Relaxed surfaces of ZnBa8N12B6 (Fd-3m)

Miller indices refer to the conventional cell with roughly a = 15.6 Å. A slab's termination, or an adsorbate's site, needn't be the most stable one. Unless it was free, the lattice is the bulk crystal's, which may come from another functional.

A (111) slab (24 B, 32 Ba, 48 N and 4 Zn atoms), relaxed in r2SCAN with the first 64 atoms held:
108
Lattice="11.0897 0 0 -5.5449 9.604 0 0 0 33.9094" pbc="T T F"
N 0 1.874 12.234
N -3.922 8.667 12.234
N 3.922 8.667 12.234
Ba 2.772 1.601 12.427
Ba 8.317 1.601 12.427
Ba 0 6.403 12.427
Ba 5.545 6.403 12.427
N 5.545 1.328 12.62
N 3.922 4.138 12.62
N 7.167 4.138 12.62
B 5.545 0.232 13.395
B 2.973 4.686 13.395
B 8.117 4.686 13.395
Zn 0 0 13.559
N -2.022 5.235 14.172
N 2.022 5.235 14.172
N 0 8.738 14.172
Ba 0 3.31 14.729
Ba -2.679 7.949 14.729
Ba 2.679 7.949 14.729
Ba 5.545 3.201 14.806
N 1.623 0.937 14.884
N 9.467 0.937 14.884
N 5.545 7.73 14.884
B 2.572 1.485 15.659
B 8.518 1.485 15.659
B 5.545 6.634 15.659
N 3.523 2.034 16.435
N 7.567 2.034 16.435
N 5.545 5.536 16.435
Ba 0 0 16.955
Ba 5.545 0 16.955
Ba -2.772 4.802 16.955
Ba 2.772 4.802 16.955
N 0 4.067 17.474
N -2.022 7.57 17.474
N 2.022 7.57 17.474
B 0 2.97 18.25
B -2.973 8.119 18.25
B 2.973 8.119 18.25
N 0 1.874 19.025
N -3.922 8.667 19.025
N 3.922 8.667 19.025
Ba 0 6.403 19.104
Ba 2.866 1.655 19.18
Ba 8.224 1.655 19.18
Ba 5.545 6.294 19.18
N 5.545 0.866 19.738
N 3.523 4.369 19.738
N 7.567 4.369 19.738
Zn 0 0 20.35
B -2.572 4.918 20.514
B 2.572 4.918 20.514
B 0 9.372 20.514
N -1.623 5.466 21.289
N 1.623 5.466 21.289
N 0 8.276 21.289
Ba 0 3.201 21.482
Ba 5.545 3.201 21.482
Ba -2.772 8.003 21.482
Ba 2.772 8.003 21.482
N 1.623 0.937 21.675
N 9.467 0.937 21.675
N 5.545 7.73 21.675
Ba -0.239 3.042 8.067
Ba 2.791 8.29 8.067
N 1.681 1.655 8.424
N 4.952 7.321 8.424
N 9.294 1.037 8.514
B 2.845 1.928 8.993
B 5.298 6.176 8.993
B 8.23 1.651 9.056
N 3.928 2.215 9.733
N 7.223 2.233 9.691
Zn 5.573 3.185 9.676
N 5.59 5.095 9.733
Ba -5.226 9.42 9.925
Ba 5.407 0.001 10.324
Ba 2.822 4.773 10.32
Ba -2.842 4.921 10.324
N -0.089 4.009 10.583
N 2.028 7.677 10.583
N -1.921 7.512 10.88
B -0.036 2.929 11.405
B 2.99 8.171 11.405
B -2.918 8.087 11.56
Zn -0.036 6.423 22.255
B 2.652 1.476 22.357
B 5.592 6.569 22.357
B 8.538 1.473 22.496
N 3.715 2.012 22.957
N 5.66 5.38 22.957
N 7.595 2.018 23.296
Ba 3.039 4.648 23.691
Ba 5.447 0.078 23.759
Ba 8.201 4.847 23.759
Ba -5.374 9.505 23.796
N -0.924 6.936 23.965
N 0.55 3.848 24.204
N 2.487 7.204 24.204
B -2.065 7.595 24.267
N -3.193 8.246 24.359
B -0.452 3.587 25.053
B 2.212 8.201 25.053
N -1.497 3.628 25.892
Ba 0.417 6.162 25.914
N 1.654 9.086 25.892
Ba 7.739 1.935 26.033

A (100) slab (24 B, 32 Ba, 48 N and 4 Zn atoms), relaxed in r2SCAN with the first 46 atoms held:
108
Lattice="11.0897 0 0 0 11.0897 0 0 0 31.4832" pbc="T T F"
N 5.545 5.545 12.155
N 0 0 12.72
B 5.545 5.545 13.497
Zn 5.545 0 13.781
N 3.922 1.623 13.781
N 7.167 1.623 13.781
B 2.973 2.572 13.781
B 8.117 2.572 13.781
N 2.022 3.523 13.781
N 9.067 3.523 13.781
N 2.022 7.567 13.781
N 9.067 7.567 13.781
B 2.973 8.518 13.781
B 8.117 8.518 13.781
N 3.922 9.467 13.781
N 7.167 9.467 13.781
B 0 0 14.065
N 5.545 5.545 14.842
N 0 0 15.407
Ba 2.772 0 15.742
Ba 8.317 0 15.742
Ba 0 2.866 15.675
Ba 2.772 5.545 15.742
Ba 8.317 5.545 15.742
Ba 0 8.224 15.675
Ba 5.545 2.866 15.808
Ba 5.545 8.224 15.808
N 5.545 0 16.076
N 0 5.545 16.641
B 5.545 0 17.418
Zn 0 0 17.702
N 1.623 1.623 17.702
N 9.467 1.623 17.702
B 2.572 2.572 17.702
B 8.518 2.572 17.702
N 3.523 3.523 17.702
N 7.567 3.523 17.702
N 3.523 7.567 17.702
N 7.567 7.567 17.702
B 2.572 8.518 17.702
B 8.518 8.518 17.702
N 1.623 9.467 17.702
N 9.467 9.467 17.702
B 0 5.545 17.986
N 5.545 0 18.763
N 0 5.545 19.328
Ba 3.176 0 8.074
Ba 7.625 5.545 8.13
Ba 0.027 2.94 8.248
N 10.305 5.545 8.247
Ba 0.027 8.149 8.248
N 5.323 0 8.973
N 2.053 1.931 9.555
B 10.617 5.545 9.564
N 2.053 9.159 9.555
B 2.912 2.955 9.773
B 2.912 8.135 9.773
N 9.469 2.085 9.923
B 8.436 2.945 9.877
N 7.45 3.84 9.909
N 7.45 7.249 9.909
B 8.436 8.144 9.877
N 9.469 9.005 9.923
N 3.725 3.947 10.087
N 3.725 7.143 10.087
B 5.445 0 10.289
Zn 4.702 5.545 10.371
N 10.953 5.545 10.855
Ba 8.388 0 11.411
N 5.563 0 11.624
Ba 5.614 2.737 11.651
Ba 5.614 8.353 11.651
Ba 2.714 0 11.785
Ba 8.358 5.545 11.927
Ba 11.021 2.684 12.008
Ba 2.253 5.545 11.98
Ba 11.021 8.406 12.008
Ba 5.476 2.684 19.475
Ba 7.798 5.545 19.504
Ba 5.476 8.406 19.475
Ba 2.813 5.545 19.557
Ba 8.259 0 19.698
Ba 0.069 2.737 19.832
Ba 0.069 8.353 19.832
N 0.018 0 19.86
Ba 2.843 0 20.072
N 5.409 5.545 20.628
Zn 10.246 5.545 21.112
B 10.99 0 21.195
N 9.27 3.947 21.396
N 9.27 7.143 21.396
N 3.925 2.085 21.56
B 2.891 2.945 21.606
N 1.905 3.84 21.575
N 1.905 7.249 21.575
B 2.891 8.144 21.606
N 3.925 9.005 21.56
B 8.457 2.955 21.71
B 8.457 8.135 21.71
N 7.598 1.931 21.928
B 5.072 5.545 21.919
N 7.598 9.159 21.928
N 10.868 0 22.511
Ba 5.571 2.94 23.235
N 4.76 5.545 23.236
Ba 5.571 8.149 23.235
Ba 8.721 0 23.409
Ba 2.081 5.545 23.354

A (111) slab (24 B, 32 Ba, 48 N and 4 Zn atoms), relaxed in r2SCAN with the first 58 atoms held:
108
Lattice="11.0897 0 0 -5.5449 9.604 0 0 0 33.9094" pbc="T T F"
Ba 0 0 12.427
Ba 5.545 0 12.427
Ba -2.772 4.802 12.427
Ba 2.772 4.802 12.427
N 0 4.067 12.947
N -2.022 7.57 12.947
N 2.022 7.57 12.947
B 0 2.97 13.723
B -2.973 8.119 13.723
B 2.973 8.119 13.723
N 0 1.874 14.498
N -3.922 8.667 14.498
N 3.922 8.667 14.498
Ba 0 6.403 14.576
Ba 2.866 1.655 14.653
Ba 8.224 1.655 14.653
Ba 5.545 6.294 14.653
N 5.545 0.866 15.21
N 3.523 4.369 15.21
N 7.567 4.369 15.21
Zn 0 0 15.823
B -2.572 4.918 15.987
B 2.572 4.918 15.987
B 0 9.372 15.987
N -1.623 5.466 16.762
N 1.623 5.466 16.762
N 0 8.276 16.762
Ba 0 3.201 16.955
Ba 5.545 3.201 16.955
Ba -2.772 8.003 16.955
Ba 2.772 8.003 16.955
N 1.623 0.937 17.148
N 9.467 0.937 17.148
N 5.545 7.73 17.148
B 2.572 1.485 17.923
B 8.518 1.485 17.923
B 5.545 6.634 17.923
Zn 0 6.403 18.087
N 3.523 2.034 18.699
N 7.567 2.034 18.699
N 5.545 5.536 18.699
Ba 0 0 19.333
Ba 5.545 0.108 19.257
Ba 2.866 4.748 19.257
Ba 8.224 4.748 19.257
N 0 4.529 19.411
N -1.623 7.339 19.411
N 1.623 7.339 19.411
B 0 3.433 20.186
B -2.572 7.887 20.186
B 2.572 7.887 20.186
N 0 2.335 20.963
N -3.523 8.436 20.963
N 3.523 8.436 20.963
Ba 2.772 1.601 21.482
Ba 8.317 1.601 21.482
Ba 0 6.403 21.482
Ba 5.545 6.403 21.482
Ba 3.142 1.712 7.454
Ba 7.948 1.712 7.454
N 3.252 4.089 7.843
N 7.838 4.089 7.843
N 5.545 1.576 8.357
B -2.606 4.697 8.839
B 2.606 4.697 8.839
B 5.545 0.452 9.107
Ba 5.545 4.246 9.202
Zn 5.545 9.577 9.472
N 1.686 0.933 9.563
N 9.404 0.933 9.563
N 0 8.942 9.842
N -2.062 5.248 9.934
N 2.062 5.248 9.934
Ba -2.447 7.821 10.142
Ba 2.447 7.821 10.142
N 5.545 7.761 10.097
Ba 0 3.562 10.179
B 2.319 1.321 10.716
B 8.771 1.321 10.716
B 5.545 6.766 11.001
N 2.862 1.658 11.877
N 8.228 1.658 11.877
N 5.545 5.755 11.875
N 5.545 0.219 22.021
N 3.27 4.418 22.057
N 7.82 4.418 22.057
B -2.476 5.03 22.945
B 2.476 5.03 22.945
B 0 9.183 23.185
Ba 0 3.163 23.516
N -1.604 5.672 23.746
N 1.604 5.672 23.746
Ba -3.095 8.139 23.814
Ba 3.095 8.139 23.814
N 5.545 6.709 24.031
N 1.751 1.2 24.182
N 9.339 1.2 24.182
Ba 5.545 3.903 24.285
Zn 0 6.533 24.379
N 0 8.466 24.353
B 2.821 1.711 24.841
B 8.269 1.711 24.841
B 5.545 7.316 25.236
N 3.881 2.185 25.487
N 7.209 2.185 25.487
Ba 0 0.86 26.226
N 5.545 8.099 26.299
Ba 5.545 0.608 26.394

A (110) slab (24 B, 32 Ba, 48 N and 4 Zn atoms), relaxed in r2SCAN with the first 46 atoms held:
108
Lattice="11.0897 0 0 0 15.6832 0 0 0 25.2671" pbc="T T F"
N 0 1.061 11.822
Ba 2.772 1.96 11.822
Ba 8.317 1.96 11.822
N 5.545 2.86 11.822
B 5.545 4.205 11.822
N 5.545 5.547 11.822
Ba 2.679 5.815 11.822
Ba 8.411 5.815 11.822
N 0 6.781 11.822
Zn 5.545 7.842 11.822
B 0 8.125 11.822
N 0 9.468 11.822
Ba 2.772 9.802 11.822
Ba 8.317 9.802 11.822
N 5.545 10.136 11.822
B 5.545 11.479 11.822
Zn 0 11.762 11.822
N 5.545 12.823 11.822
Ba 2.866 13.789 11.822
Ba 8.224 13.789 11.822
N 0 14.057 11.822
B 0 15.399 11.822
N 3.922 7.842 13.445
N 7.167 7.842 13.445
N 1.623 11.762 13.445
N 9.467 11.762 13.445
N 3.523 0 13.845
N 7.567 0 13.845
N 2.022 3.921 13.845
N 9.067 3.921 13.845
B 2.973 7.842 14.394
B 8.117 7.842 14.394
B 2.572 11.762 14.394
B 8.518 11.762 14.394
Ba 5.545 1.894 14.501
Ba 0 2.027 14.501
Ba 0 5.881 14.595
Ba 5.545 5.881 14.595
Ba 0 13.723 14.595
Ba 5.545 13.723 14.595
Ba 0 9.736 14.688
Ba 5.545 9.868 14.688
B 2.572 0 14.795
B 8.518 0 14.795
B 2.973 3.921 14.795
B 8.117 3.921 14.795
N 3.884 3.952 8.566
N 7.205 3.952 8.566
N 1.661 15.652 8.566
N 9.429 15.652 8.566
Ba 5.545 5.902 8.817
Ba 0 13.702 8.817
Ba 0 9.784 8.93
Ba 5.545 9.82 8.93
Ba 0 1.951 9.035
Ba 5.545 1.97 9.035
N 1.758 7.86 8.959
N 9.332 7.86 8.959
N 3.787 11.744 8.959
N 7.303 11.744 8.959
Ba 0 5.882 9.096
Ba 5.545 13.722 9.096
B 2.755 0.01 9.31
B 8.335 0.01 9.31
B 2.79 3.911 9.31
B 8.299 3.911 9.31
B 2.927 7.833 9.575
B 8.162 7.833 9.575
B 2.617 11.771 9.575
B 8.472 11.771 9.575
N 3.805 0.047 10.153
N 7.285 0.047 10.153
N 1.74 3.874 10.153
N 9.349 3.874 10.153
N 4.04 7.811 10.326
N 7.05 7.811 10.326
N 1.505 11.793 10.326
N 9.585 11.793 10.326
N 2.097 7.822 15.45
N 8.993 7.822 15.45
N 3.448 11.782 15.45
N 7.642 11.782 15.45
N 1.723 0.028 15.86
N 9.367 0.028 15.86
N 3.822 3.892 15.86
N 7.268 3.892 15.86
Zn 0 0.01 17.053
Zn 5.545 3.911 17.053
N 0 4.534 17.14
N 5.545 8.389 17.05
N 0 11.215 17.05
N 5.545 15.07 17.14
Ba 2.772 9.802 17.163
Ba 8.317 9.802 17.163
Ba 2.623 5.91 17.279
Ba 8.467 5.91 17.279
Ba 2.922 13.694 17.279
Ba 8.168 13.694 17.279
Ba 2.772 1.96 17.431
Ba 8.317 1.96 17.431
B 5.545 7.104 17.435
B 0 12.5 17.435
B 5.545 0.689 17.462
B 0 3.232 17.462
N 0 1.901 17.678
N 5.545 2.02 17.678
N 5.545 5.773 17.666
N 0 13.831 17.666

A (210) slab (36 B, 48 Ba, 72 N and 6 Zn atoms), relaxed in r2SCAN with the first 69 atoms held:
162
Lattice="15.6832 0 0 -7.8416 17.5344 0 0 0 28.2183" pbc="T T F"
N 3.921 7.818 11.881
B 0 8.894 12.102
N 3.921 13.3 12.057
B 11.762 8.513 12.229
Zn 0 0 12.356
N 2.295 0 12.356
B 3.637 0 12.356
N 4.982 0 12.356
N 10.702 0 12.356
B 12.046 0 12.356
N 13.388 0 12.356
B 3.921 9.021 12.483
B 7.842 8.64 12.609
N 11.762 4.234 12.655
N -3.921 9.716 12.83
Ba 5.815 6.107 13.143
N 3.921 10.222 13.083
N 3.921 3.981 13.16
Ba 1.96 6.137 13.232
Ba 9.802 6.137 13.232
Ba -1.96 14.904 13.232
Ba 5.881 14.904 13.232
Ba 1.894 14.993 13.203
Ba -1.894 6.167 13.321
N 0 8.293 13.305
Ba -5.815 14.815 13.262
N 0 2.052 13.382
N 7.842 2.558 13.635
N 7.842 8.04 13.81
B 11.762 3.634 13.855
B 0 3.253 13.982
N -1.061 12.274 14.109
B 0.284 12.274 14.109
N 1.626 12.274 14.109
Zn 3.921 12.274 14.109
N 6.216 12.274 14.109
B 7.558 12.274 14.109
N 8.902 12.274 14.109
B 7.842 3.761 14.236
B 3.921 3.38 14.363
N 7.842 16.508 14.408
N 0 4.456 14.584
N 7.842 4.961 14.836
Ba 5.948 0.847 14.897
N 0 16.255 14.914
Ba 1.96 0.877 14.986
Ba 9.802 0.877 14.986
Ba -1.96 9.644 14.986
Ba 1.894 9.555 15.016
Ba 5.881 9.644 14.986
Ba 9.868 9.733 14.956
Ba 13.657 0.906 15.075
N 11.762 3.032 15.058
N 3.921 14.327 15.135
N -3.921 14.832 15.388
N 3.921 2.78 15.564
B 7.842 15.908 15.609
B 3.921 15.527 15.736
N -2.86 7.014 15.863
N 2.86 7.014 15.863
B 4.205 7.014 15.863
N 5.547 7.014 15.863
Zn 7.842 7.014 15.863
N 10.136 7.014 15.863
B 11.479 7.014 15.863
B -3.921 16.035 15.989
B 0 15.654 16.116
N 3.921 11.248 16.162
N 3.921 16.73 16.337
N 1.684 10.536 8.536
N -1.877 10.697 8.644
B 2.985 10.355 8.731
B -3.175 10.473 8.831
Zn -0.063 11.265 8.838
N 2.401 1.485 9.06
B 1.088 1.433 9.249
B 11.637 2.765 9.219
N -4.299 9.912 9.324
N 4.136 9.906 9.284
N 11.606 1.426 9.358
N 11.564 4.061 9.531
Ba -1.974 8.114 9.555
Ba -5.827 16.454 9.623
Ba 5.886 16.92 9.555
Ba 9.75 7.871 9.796
Ba 1.966 7.96 9.782
N -3.615 15.114 9.774
N -0.085 1.268 9.899
Ba 5.708 7.93 9.921
Ba -1.877 16.693 9.874
Ba 2.216 16.76 9.859
N 4.035 15.103 10.095
N -0.007 12.789 10.219
N 6.118 5.136 10.61
B -0.009 14.065 10.578
B 7.454 5.294 10.685
B -0.223 5.496 10.733
Zn 12.162 5.366 10.784
N 1.107 5.484 10.826
N -1.56 5.559 10.76
B -3.77 14.239 10.766
N 8.754 5.493 10.916
N -0.015 9.402 10.87
N 7.875 13.161 10.897
B 3.959 14.168 11.029
B 7.825 14.477 11.01
Ba 13.783 2.658 11.097
Ba 5.83 11.503 11.136
N -0.014 15.34 11.061
Ba 2.048 11.442 11.25
Ba 1.959 2.87 11.287
Ba 9.837 2.902 11.272
Ba 9.899 11.467 11.251
N 7.808 15.8 11.261
N 7.804 9.17 11.368
Ba -2.06 11.458 11.407
Ba 5.746 2.802 11.605
N 11.738 7.322 11.556
N -3.922 13.46 11.846
Ba -1.935 4.336 16.355
N -3.925 11.243 16.526
Ba -1.878 12.869 16.508
Ba 1.885 4.344 16.611
Ba 9.783 13.08 16.558
Ba 1.857 12.856 16.702
Ba 5.989 12.891 16.656
N -3.963 17.189 16.741
Ba 9.831 4.298 16.782
N 7.77 15.343 16.839
N 0.018 11.006 16.939
Ba 5.923 4.473 17.04
N 7.782 8.796 17.006
N -0.146 2.37 17.075
B 3.962 10.439 17.247
Zn 4.264 1.709 17.292
B 7.85 10.111 17.289
N 0.02 15.227 17.413
N 8.885 1.479 17.508
B 0.014 9.787 17.489
N 7.951 11.413 17.482
N 6.219 1.468 17.607
B 7.557 1.533 17.596
B -3.765 10.429 17.587
N 0.032 8.491 17.841
B 14.916 1.628 17.999
N 4.036 9.564 18.239
Ba 2.016 16.851 18.208
N 7.74 5.784 18.323
Ba 5.863 16.11 18.28
Ba -2.017 16.581 18.384
Ba -2.191 7.582 18.506
Ba 2.358 7.626 18.456
Ba 9.878 8.127 18.519
Ba 5.963 7.779 18.566
N -3.61 9.541 18.566
Ba 1.58 0.468 18.704
N 3.16 2.426 18.728
N 3.625 5.059 18.732
N 14.575 0.709 18.91
B 3.455 3.755 18.894
B 8.928 5.607 18.95
N 10.242 5.575 19.145
